Relaxed structures: P42/mnm TiO2(100) on P42/mnm NiF2(100)

1 cell of TiO2(100) on 1 of NiF2(100), with [001] along [001]; the film is strained by +3.4% and +0.7% in the plane and −2.3% along its normal. The learned potential PET-MAD placed the film on the substrate, for up to three pairs of terminations. DFT then relaxed up to 6 Å on each side of the interface, with the rest of the substrate held and the rest of the film rigid, and the same atoms of each slab alone.

The interface (16 F, 8 Ni, 16 O and 8 Ti atoms), relaxed in r2SCAN+rVV10:
48
Lattice="3.0578 0 0 0 4.6184 0 0 0 50.4" pbc="T T F"
F 3.057 1.661 7.201
Ni 1.528 2.248 8.178
F 3.057 3.317 9.029
F 1.528 0.944 9.619
Ni 3.056 0.002 10.499
F 1.528 3.695 11.385
F 0 1.394 11.894
Ni 1.529 2.309 12.787
F 0 3.22 13.698
F 1.529 0.911 14.185
Ni 0 0 15.096
F 1.529 3.707 16.007
F 0 1.398 16.494
Ni 1.529 2.309 17.405
F 0 3.22 18.316
F 1.529 0.911 18.804
Ni 0 0 19.715
F 1.529 3.722 20.629
F 0 1.421 21.09
Ni 1.529 2.319 22.014
F 0 3.216 22.945
F 1.531 0.879 23.359
Ni 0.002 0.031 24.325
F 1.531 3.686 25.226
O 0.007 1.45 25.688
Ti 1.55 2.145 26.596
O 0.001 3.181 27.466
O 1.535 0.837 27.924
Ti 0.037 4.489 28.819
O 1.539 3.683 29.72
O 0.006 1.369 30.155
Ti 1.537 2.207 31.06
O 0.007 3.074 31.966
O 1.535 0.763 32.392
Ti 0.008 4.517 33.3
O 1.537 3.651 34.207
O 0.009 1.344 34.634
Ti 1.537 2.207 35.542
O 0.007 3.074 36.448
O 1.535 0.763 36.875
Ti 0.008 4.517 37.783
O 1.538 3.71 38.693
O 0.007 1.388 39.14
Ti 1.524 2.161 40.03
O 0.008 3.185 40.928
O 1.543 0.995 41.442
Ti 0.004 4.41 42.256
O 1.535 3.942 43.195

The slab of P42/mnm NiF2(100) alone (16 F and 8 Ni atoms), relaxed in r2SCAN+rVV10:
24
Lattice="3.0578 0 0 0 4.6184 0 0 0 32" pbc="T T F"
F 3.057 1.661 6.95
Ni 1.528 2.248 7.926
F 3.057 3.317 8.777
F 1.528 0.944 9.367
Ni 3.056 0.002 10.248
F 1.528 3.695 11.133
F 0 1.394 11.642
Ni 1.529 2.309 12.535
F 0 3.22 13.446
F 1.529 0.911 13.934
Ni 0 0 14.845
F 1.529 3.707 15.755
F 0 1.398 16.243
Ni 1.529 2.309 17.154
F 0 3.22 18.065
F 1.529 0.911 18.552
Ni 0 0 19.463
F 1.529 3.696 20.358
F 0 1.386 20.88
Ni 1.529 2.318 21.776
F 0 3.263 22.655
F 1.529 0.988 23.233
Ni 0 4.6 24.094
F 1.529 3.912 25.043

The strained slab of P42/mnm TiO2(100) alone (16 O and 8 Ti atoms), relaxed in r2SCAN+rVV10:
24
Lattice="3.0578 0 0 0 4.6184 0 0 0 30.72" pbc="T T F"
O 0.004 1.63 6.588
Ti 1.532 2.102 7.525
O 0.005 3.287 8.351
O 1.533 0.872 8.856
Ti 3.057 4.475 9.75
O 1.532 3.692 10.644
O 0.004 1.389 11.092
Ti 1.535 2.207 11.999
O 0.005 3.074 12.905
O 1.533 0.762 13.331
Ti 0.005 4.516 14.24
O 1.535 3.651 15.146
O 0.006 1.343 15.573
Ti 1.535 2.207 16.481
O 0.005 3.074 17.387
O 1.533 0.762 17.814
Ti 0.005 4.516 18.722
O 1.536 3.71 19.632
O 0.005 1.388 20.079
Ti 1.522 2.161 20.969
O 0.006 3.184 21.867
O 1.541 0.995 22.381
Ti 0.002 4.41 23.195
O 1.533 3.942 24.134
